Relaxed structures from a DFT study of Pb on Si's site at the coherent twin boundary on (111) in SiC (F-43m)

They can include metastable forms and reference structures, such as a clean host or a free molecule. Learned potentials proposed many of the starting structures, and made any amorphous part.

A guest at one site (C168PbSi167), relaxed in r2SCAN:
336
Lattice="9.2414 -5.3355 0 0 10.671 0 0 0 35.2273" pbc="T T T"
C 4.621 -2.668 1.874
C 7.702 -2.668 1.874
C 0.001 0 1.874
C 3.081 0 1.874
C 6.161 0 1.874
C 1.541 2.667 1.874
C 4.621 2.667 1.874
C 7.702 2.667 1.874
C 0.001 5.335 1.874
C 3.081 5.335 1.874
C 6.162 5.335 1.874
C 1.541 8.003 1.874
Si 6.162 -3.557 2.5
Si 1.541 -0.89 2.5
Si 4.621 -0.89 2.5
Si 7.702 -0.89 2.5
Si 0.001 1.778 2.5
Si 3.081 1.778 2.5
Si 6.161 1.778 2.5
Si 1.541 4.446 2.5
Si 4.621 4.446 2.5
Si 7.702 4.446 2.5
Si 0.001 7.114 2.5
Si 3.081 7.114 2.5
C 6.162 -3.558 4.386
C 1.541 -0.89 4.386
C 4.621 -0.89 4.385
C 7.702 -0.889 4.385
C 0.001 1.778 4.386
C 3.081 1.778 4.386
C 6.161 1.778 4.385
C 1.541 4.446 4.385
C 4.621 4.445 4.385
C 7.702 4.446 4.386
C 0.001 7.114 4.386
C 3.082 7.114 4.385
Si 7.702 -4.447 5.012
Si 3.082 -1.779 5.012
Si 6.162 -1.778 5.011
Si 1.541 0.889 5.012
Si 4.621 0.888 5.011
Si 7.701 0.889 5.011
Si 0.001 3.557 5.012
Si 3.08 3.557 5.011
Si 6.161 3.556 5.012
Si 1.542 6.225 5.011
Si 4.621 6.224 5.011
Si 0.001 8.892 5.012
C 7.702 -4.447 6.897
C 3.083 -1.78 6.897
C 6.163 -1.778 6.895
C 1.541 0.889 6.897
C 4.621 0.887 6.895
C 7.7 0.89 6.895
C 0.001 3.558 6.897
C 3.08 3.557 6.895
C 6.16 3.556 6.897
C 1.542 6.225 6.895
C 4.622 6.223 6.895
C 0.001 8.893 6.897
Si 4.625 -2.67 7.525
Si 7.702 -2.668 7.528
Si 0.001 0 7.529
Si 3.081 -0.001 7.528
Si 6.162 0 7.529
Si 1.541 2.668 7.528
Si 4.617 2.665 7.525
Si 7.702 2.668 7.528
Si 0.001 5.34 7.525
Si 3.081 5.335 7.529
Si 6.162 5.335 7.528
Si 1.541 8.003 7.528
C 4.631 -2.673 9.412
C 7.704 -2.667 9.419
C 0.001 0 9.421
C 3.081 -0.003 9.419
C 6.162 0 9.423
C 1.539 2.668 9.419
C 4.612 2.662 9.412
C 7.7 2.669 9.419
C 0.001 5.346 9.412
C 3.081 5.335 9.423
C 6.162 5.333 9.419
C 1.543 8.005 9.419
Si 7.702 -4.447 10.046
Si 3.094 -1.786 10.031
Si 6.166 -1.78 10.046
Si 1.541 0.889 10.046
Si 4.618 0.886 10.046
Si 7.701 0.893 10.046
Si 6.149 3.549 10.031
Si 0.001 3.572 10.031
Si 3.077 3.555 10.046
Si 1.542 6.229 10.046
Si 4.625 6.222 10.046
Si 0.001 8.893 10.046
C 7.704 -4.448 11.938
C 3.109 -1.794 11.903
C 6.17 -1.781 11.935
C 1.539 0.888 11.938
C 4.615 0.883 11.935
C 7.699 0.898 11.935
C 6.134 3.541 11.903
C 0.001 3.588 11.903
C 3.073 3.555 11.935
C 1.543 6.233 11.935
C 4.628 6.218 11.935
C 0.001 8.895 11.938
Si 1.579 -0.912 12.525
Si 0.001 1.823 12.525
Si 7.663 4.424 12.525
Si 6.165 -3.559 12.567
Si 4.632 -0.896 12.562
Si 7.703 -0.877 12.562
Si 3.077 1.776 12.567
Si 6.151 1.773 12.562
Si 4.611 4.439 12.562
Si 1.54 4.458 12.562
Si 0.001 7.118 12.567
Si 3.092 7.109 12.562
C 1.754 -1.012 14.369
C 0.001 2.024 14.369
C 7.489 4.323 14.369
C 6.172 -3.563 14.458
C 4.659 -0.902 14.455
C 7.694 -0.85 14.455
C 3.071 1.773 14.458
C 6.131 1.752 14.455
C 4.584 4.433 14.455
C 1.548 4.485 14.455
C 0.001 7.125 14.458
C 3.111 7.088 14.455
Si 4.633 -2.674 15.088
Si 7.685 -2.613 15.081
Pb 0.001 0 15.093
Si 3.137 -0.013 15.081
Si 6.162 0 15.088
Si 7.663 2.626 15.081
Si 1.558 2.723 15.081
Si 4.61 2.661 15.088
Si 0.001 5.348 15.088
Si 3.081 5.335 15.088
Si 6.106 5.323 15.081
Si 1.58 7.961 15.081
C 4.622 -2.668 16.98
C 7.703 -2.669 16.979
C 3.079 0 16.979
C 6.162 0 16.982
C 1.54 2.666 16.979
C 4.621 2.667 16.98
C 7.703 2.669 16.979
C 0.001 5.336 16.98
C 3.081 5.335 16.982
C 6.163 5.335 16.979
C 1.54 8.005 16.979
C 0.001 0 17.248
Si 3.081 -1.779 17.611
Si 6.161 -1.778 17.612
Si 4.622 0.89 17.612
Si 7.702 0.888 17.612
Si 0.001 3.557 17.611
Si 3.082 3.557 17.612
Si 6.161 3.557 17.611
Si 1.541 6.224 17.612
Si 4.62 6.225 17.612
Si 7.68 -4.434 17.668
Si 1.563 0.902 17.668
Si 0.001 8.867 17.668
C 7.683 -4.435 19.543
C 3.08 -1.778 19.501
C 6.159 -1.778 19.502
C 1.56 0.9 19.543
C 4.623 0.891 19.502
C 7.703 0.887 19.502
C 0.001 3.556 19.501
C 3.084 3.557 19.502
C 6.163 3.558 19.501
C 1.54 6.222 19.502
C 4.62 6.227 19.502
C 0.001 8.87 19.543
Si 6.15 -3.55 20.15
Si 1.544 -0.891 20.144
Si 4.62 -0.887 20.13
Si 7.701 -0.891 20.13
Si 0.001 1.782 20.144
Si 3.093 1.785 20.15
Si 6.164 1.779 20.13
Si 1.542 4.444 20.13
Si 4.623 4.448 20.13
Si 7.699 4.445 20.144
Si 0.001 7.101 20.15
Si 3.079 7.114 20.13
C 6.154 -3.553 22.032
C 1.542 -0.89 22.028
C 4.62 -0.888 22.018
C 7.701 -0.891 22.018
C 0.001 1.78 22.028
C 3.089 1.783 22.032
C 6.163 1.779 22.018
C 1.541 4.445 22.018
C 4.622 4.447 22.018
C 7.7 4.445 22.028
C 0.001 7.105 22.032
C 3.079 7.114 22.018
Si 6.161 0 22.645
Si 3.081 5.335 22.645
Si 4.617 -2.665 22.651
Si 7.699 -2.667 22.651
Si 0.001 0 22.651
Si 3.083 0.002 22.651
Si 1.543 2.668 22.651
Si 4.626 2.67 22.651
Si 7.702 2.665 22.651
Si 0.001 5.33 22.651
Si 6.16 5.337 22.651
Si 1.54 8.001 22.651
C 4.618 -2.666 24.536
C 7.701 -2.667 24.535
C 0.001 0 24.535
C 3.082 0 24.535
C 6.161 0 24.531
C 1.542 2.668 24.535
C 4.624 2.669 24.536
C 7.702 2.667 24.535
C 0.001 5.332 24.536
C 3.081 5.335 24.531
C 6.161 5.336 24.535
C 1.541 8.002 24.535
Si 7.701 -4.446 25.166
Si 3.08 -1.778 25.167
Si 6.16 -1.778 25.165
Si 1.541 0.889 25.166
Si 4.622 0.89 25.165
Si 7.702 0.888 25.165
Si 0.001 3.556 25.167
Si 3.082 3.557 25.165
Si 6.163 3.558 25.167
Si 1.541 6.223 25.165
Si 4.62 6.225 25.165
Si 0.001 8.892 25.166
C 7.701 -4.446 27.056
C 3.08 -1.778 27.057
C 6.161 -1.778 27.056
C 1.541 0.889 27.056
C 4.622 0.889 27.056
C 7.702 0.889 27.056
C 0.001 3.556 27.057
C 3.081 3.557 27.056
C 6.162 3.557 27.057
C 1.541 6.224 27.056
C 4.621 6.225 27.056
C 0.001 8.892 27.056
Si 4.621 -2.668 27.681
Si 7.701 -2.668 27.681
Si 0.001 0 27.681
Si 3.081 0 27.681
Si 6.161 0 27.681
Si 1.541 2.668 27.681
Si 4.622 2.668 27.681
Si 7.702 2.667 27.681
Si 0.001 5.335 27.681
Si 3.081 5.335 27.681
Si 6.161 5.336 27.681
Si 1.541 8.003 27.681
C 4.621 -2.668 29.566
C 7.701 -2.668 29.566
C 0.001 0 29.566
C 3.081 0 29.566
C 6.161 0 29.566
C 1.541 2.667 29.566
C 4.621 2.667 29.566
C 7.702 2.667 29.566
C 0.001 5.335 29.566
C 3.081 5.335 29.566
C 6.161 5.335 29.566
C 1.541 8.003 29.566
Si 6.161 -3.557 30.192
Si 1.541 -0.89 30.192
Si 4.621 -0.89 30.192
Si 7.702 -0.89 30.192
Si 0.001 1.778 30.192
Si 3.081 1.778 30.192
Si 6.161 1.778 30.192
Si 1.541 4.446 30.192
Si 4.621 4.446 30.192
Si 7.702 4.446 30.192
Si 0.001 7.114 30.192
Si 3.081 7.114 30.192
C 6.161 -3.557 32.078
C 1.541 -0.89 32.078
C 4.621 -0.89 32.078
C 7.702 -0.89 32.078
C 0.001 1.778 32.078
C 3.081 1.778 32.078
C 6.161 1.778 32.078
C 1.541 4.446 32.078
C 4.621 4.446 32.078
C 7.702 4.446 32.078
C 0.001 7.114 32.078
C 3.081 7.114 32.078
Si 7.702 -4.447 32.704
Si 3.081 -1.779 32.704
Si 6.161 -1.779 32.704
Si 1.541 0.889 32.704
Si 4.621 0.889 32.704
Si 7.702 0.889 32.704
Si 0.001 3.557 32.704
Si 3.081 3.557 32.704
Si 6.161 3.557 32.704
Si 1.541 6.224 32.704
Si 4.621 6.224 32.704
Si 0.001 8.892 32.704
C 7.702 -4.447 34.59
C 3.081 -1.779 34.589
C 6.162 -1.779 34.589
C 1.541 0.889 34.59
C 4.621 0.889 34.589
C 7.702 0.889 34.589
C 0.001 3.557 34.589
C 3.081 3.557 34.589
C 6.161 3.557 34.589
C 1.541 6.224 34.589
C 4.621 6.224 34.589
C 0.001 8.892 34.59
Si 4.621 -2.668 35.216
Si 7.702 -2.668 35.216
Si 0.001 0 35.216
Si 3.081 0 35.216
Si 6.161 0 35.216
Si 1.541 2.667 35.216
Si 4.621 2.667 35.216
Si 7.702 2.667 35.216
Si 0.001 5.335 35.216
Si 3.081 5.335 35.216
Si 6.162 5.335 35.216
Si 1.541 8.003 35.216

A guest at one site (C168PbSi167), relaxed in r2SCAN:
336
Lattice="9.2414 -5.3355 0 0 10.671 0 0 0 35.2273" pbc="T T T"
C 4.62 -2.667 1.881
C 7.702 -2.669 1.88
C 3.079 0 1.88
C 6.161 0 1.883
C 1.54 2.666 1.88
C 4.622 2.668 1.881
C 7.702 2.669 1.88
C 0 5.335 1.881
C 3.081 5.336 1.883
C 6.163 5.336 1.88
C 1.539 8.005 1.88
C 0 0 2.149
Si 6.161 -3.557 2.512
Si 4.622 -0.89 2.513
Si 7.701 -0.888 2.513
Si 3.081 1.779 2.512
Si 6.16 1.778 2.513
Si 1.54 4.448 2.513
Si 4.62 4.446 2.513
Si 0 7.114 2.512
Si 3.082 7.114 2.513
Si 1.562 -0.902 2.569
Si 0 1.804 2.569
Si 7.679 4.434 2.569
C 6.162 -3.557 4.402
C 1.559 -0.9 4.444
C 4.622 -0.891 4.404
C 7.702 -0.886 4.404
C 0 1.801 4.444
C 3.079 1.778 4.402
C 6.158 1.778 4.404
C 1.539 4.449 4.404
C 4.619 4.444 4.404
C 7.682 4.435 4.444
C 0 7.116 4.402
C 3.083 7.114 4.404
Si 7.698 -4.444 5.045
Si 6.163 -1.778 5.031
Si 1.543 0.891 5.045
Si 4.619 0.887 5.031
Si 7.7 0.892 5.031
Si 3.078 3.557 5.031
Si 1.541 6.227 5.031
Si 4.622 6.223 5.031
Si 0 8.89 5.045
Si 3.092 -1.785 5.051
Si 0 3.57 5.051
Si 6.15 3.551 5.051
C 7.699 -4.445 6.928
C 3.088 -1.782 6.931
C 6.162 -1.779 6.919
C 1.542 0.89 6.928
C 4.619 0.888 6.919
C 7.701 0.891 6.919
C 0 3.566 6.931
C 3.079 3.557 6.919
C 6.153 3.553 6.931
C 1.541 6.227 6.919
C 4.622 6.224 6.919
C 0 8.891 6.928
Si 4.625 -2.67 7.557
Si 7.702 -2.665 7.556
Si 0 0 7.556
Si 3.082 -0.001 7.556
Si 6.161 0 7.551
Si 1.54 2.67 7.556
Si 4.616 2.665 7.557
Si 7.699 2.667 7.556
Si 0 5.341 7.557
Si 3.08 5.336 7.551
Si 6.159 5.334 7.556
Si 1.542 8.003 7.556
C 4.623 -2.669 9.447
C 7.701 -2.666 9.446
C 0 0 9.446
C 3.081 0 9.446
C 6.161 0 9.443
C 1.54 2.669 9.446
C 4.618 2.667 9.447
C 7.7 2.668 9.446
C 0 5.339 9.447
C 3.08 5.336 9.443
C 6.16 5.335 9.446
C 1.541 8.003 9.446
Si 7.701 -4.446 10.07
Si 3.082 -1.779 10.07
Si 6.161 -1.778 10.071
Si 1.54 0.89 10.07
Si 4.62 0.889 10.071
Si 7.7 0.89 10.071
Si 0 3.559 10.07
Si 3.079 3.558 10.071
Si 6.159 3.557 10.07
Si 1.541 6.226 10.071
Si 4.621 6.224 10.071
Si 0 8.893 10.07
C 7.701 -4.446 11.955
C 3.081 -1.778 11.955
C 6.161 -1.778 11.955
C 1.54 0.89 11.955
C 4.621 0.889 11.955
C 7.7 0.89 11.955
C 0 3.558 11.955
C 3.08 3.558 11.955
C 6.16 3.557 11.955
C 1.54 6.225 11.955
C 4.62 6.225 11.955
C 0 8.893 11.955
Si 6.161 -3.557 12.582
Si 1.54 -0.889 12.581
Si 4.62 -0.889 12.582
Si 7.701 -0.889 12.582
Si 0 1.779 12.581
Si 3.08 1.779 12.582
Si 6.16 1.779 12.582
Si 1.54 4.447 12.582
Si 4.62 4.447 12.582
Si 7.701 4.447 12.581
Si 0 7.114 12.582
Si 3.08 7.114 12.582
C 6.161 -3.556 14.467
C 1.54 -0.889 14.467
C 4.62 -0.889 14.467
C 7.701 -0.889 14.467
C 0 1.779 14.467
C 3.08 1.779 14.467
C 6.16 1.779 14.467
C 1.54 4.447 14.467
C 4.62 4.447 14.467
C 7.701 4.447 14.467
C 0 7.115 14.467
C 3.08 7.115 14.467
Si 4.62 -2.667 15.094
Si 7.701 -2.667 15.093
Si 0 0.001 15.093
Si 3.08 0.001 15.093
Si 6.161 0.001 15.094
Si 1.54 2.668 15.093
Si 4.62 2.668 15.094
Si 7.701 2.668 15.093
Si 0 5.336 15.094
Si 3.08 5.336 15.094
Si 6.161 5.336 15.093
Si 1.54 8.004 15.093
C 4.62 -2.667 16.979
C 7.701 -2.667 16.979
C 0 0.001 16.979
C 3.08 0.001 16.979
C 6.16 0.001 16.979
C 1.54 2.668 16.979
C 4.62 2.668 16.979
C 7.701 2.668 16.979
C 0 5.336 16.979
C 3.08 5.336 16.979
C 6.161 5.336 16.979
C 1.54 8.004 16.979
Si 7.701 -4.446 17.605
Si 3.08 -1.778 17.605
Si 6.161 -1.778 17.605
Si 1.54 0.89 17.605
Si 4.62 0.89 17.605
Si 7.701 0.89 17.605
Si 0 3.558 17.605
Si 3.08 3.558 17.605
Si 6.16 3.558 17.605
Si 1.54 6.225 17.605
Si 4.62 6.225 17.605
Si 0 8.893 17.605
C 7.701 -4.446 19.491
C 3.08 -1.778 19.491
C 6.161 -1.778 19.491
C 1.54 0.89 19.491
C 4.62 0.89 19.491
C 7.701 0.89 19.491
C 0 3.558 19.491
C 3.08 3.558 19.491
C 6.16 3.558 19.491
C 1.54 6.225 19.491
C 4.62 6.225 19.491
C 0 8.893 19.491
Si 6.16 -3.556 20.117
Si 1.54 -0.889 20.117
Si 4.62 -0.889 20.117
Si 7.701 -0.889 20.117
Si 0 1.779 20.117
Si 3.08 1.779 20.117
Si 6.16 1.779 20.117
Si 1.54 4.447 20.117
Si 4.62 4.447 20.117
Si 7.701 4.447 20.117
Si 0 7.115 20.117
Si 3.08 7.115 20.117
C 6.16 -3.556 22.002
C 1.54 -0.889 22.002
C 4.62 -0.889 22.003
C 7.701 -0.889 22.003
C 0 1.779 22.002
C 3.08 1.779 22.002
C 6.161 1.779 22.003
C 1.54 4.447 22.003
C 4.62 4.447 22.003
C 7.701 4.447 22.002
C 0 7.114 22.002
C 3.08 7.115 22.003
Si 4.62 -2.667 22.628
Si 7.7 -2.667 22.628
Si 0 0.001 22.628
Si 3.08 0.001 22.628
Si 6.161 0.001 22.628
Si 1.54 2.668 22.628
Si 4.62 2.668 22.628
Si 7.701 2.668 22.628
Si 0 5.336 22.628
Si 3.08 5.336 22.628
Si 6.16 5.336 22.628
Si 1.54 8.004 22.628
C 4.62 -2.667 24.513
C 7.7 -2.667 24.513
C 0 0.001 24.513
C 3.08 0.001 24.513
C 6.161 0.001 24.513
C 1.54 2.668 24.513
C 4.621 2.668 24.513
C 7.701 2.668 24.513
C 0 5.336 24.513
C 3.08 5.336 24.513
C 6.161 5.337 24.513
C 1.54 8.003 24.513
Si 7.701 -4.446 25.144
Si 3.079 -1.778 25.143
Si 6.161 -1.778 25.145
Si 1.54 0.89 25.144
Si 4.621 0.89 25.145
Si 7.701 0.89 25.145
Si 0 3.556 25.143
Si 3.08 3.558 25.145
Si 6.162 3.558 25.143
Si 1.54 6.225 25.145
Si 4.62 6.225 25.145
Si 0 8.893 25.144
C 7.701 -4.446 27.035
C 3.078 -1.777 27.032
C 6.16 -1.778 27.036
C 1.54 0.89 27.035
C 4.621 0.89 27.036
C 7.701 0.889 27.036
C 0 3.555 27.032
C 3.081 3.558 27.036
C 6.163 3.559 27.032
C 1.54 6.225 27.036
C 4.62 6.226 27.036
C 0 8.893 27.035
Si 4.616 -2.665 27.656
Si 7.701 -2.668 27.659
Si 0 0 27.661
Si 3.08 0 27.659
Si 6.161 0 27.662
Si 1.54 2.668 27.659
Si 4.625 2.671 27.656
Si 7.701 2.669 27.659
Si 0 5.331 27.656
Si 3.08 5.336 27.662
Si 6.161 5.336 27.659
Si 1.54 8.004 27.659
C 4.611 -2.662 29.538
C 7.7 -2.669 29.545
C 0 0 29.547
C 3.08 0.002 29.545
C 6.161 0 29.55
C 1.542 2.667 29.545
C 4.63 2.673 29.538
C 7.703 2.668 29.545
C 0 5.325 29.538
C 3.08 5.336 29.55
C 6.162 5.338 29.545
C 1.538 8.003 29.545
Si 6.148 -3.549 30.159
Si 1.54 -0.889 30.174
Si 4.617 -0.886 30.175
Si 7.701 -0.893 30.175
Si 0 1.778 30.174
Si 3.093 1.786 30.159
Si 6.165 1.78 30.175
Si 1.541 4.442 30.175
Si 4.624 4.449 30.175
Si 7.702 4.447 30.174
Si 0 7.1 30.159
Si 3.076 7.116 30.175
C 6.134 -3.541 32.032
C 3.108 1.795 32.032
C 0 7.083 32.032
C 1.538 -0.888 32.066
C 4.615 -0.883 32.064
C 7.699 -0.898 32.064
C 0 1.776 32.066
C 6.17 1.781 32.064
C 1.543 4.438 32.064
C 7.704 4.448 32.066
C 4.627 4.453 32.064
C 3.072 7.116 32.064
Si 7.663 -4.424 32.653
Si 3.077 -1.776 32.695
Si 6.15 -1.773 32.69
Si 1.579 0.912 32.653
Si 4.631 0.896 32.691
Si 7.702 0.877 32.69
Si 0 3.553 32.695
Si 3.092 3.563 32.691
Si 6.165 3.559 32.695
Si 1.539 6.213 32.69
Si 4.611 6.232 32.69
Si 0 8.848 32.653
C 7.488 -4.323 34.497
C 1.753 1.013 34.497
C 0 8.647 34.497
C 3.071 -1.773 34.587
C 6.131 -1.752 34.584
C 4.659 0.903 34.584
C 7.694 0.85 34.584
C 0 3.546 34.587
C 3.111 3.583 34.584
C 6.171 3.563 34.587
C 1.548 6.186 34.584
C 4.583 6.238 34.584
Si 4.61 -2.661 35.217
Si 7.662 -2.625 35.21
Pb 0 0 35.221
Si 3.137 0.013 35.21
Si 6.161 0 35.216
Si 7.684 2.613 35.21
Si 1.58 2.71 35.21
Si 4.632 2.674 35.217
Si 0 5.323 35.217
Si 3.081 5.336 35.216
Si 6.105 5.349 35.21
Si 1.557 7.948 35.21
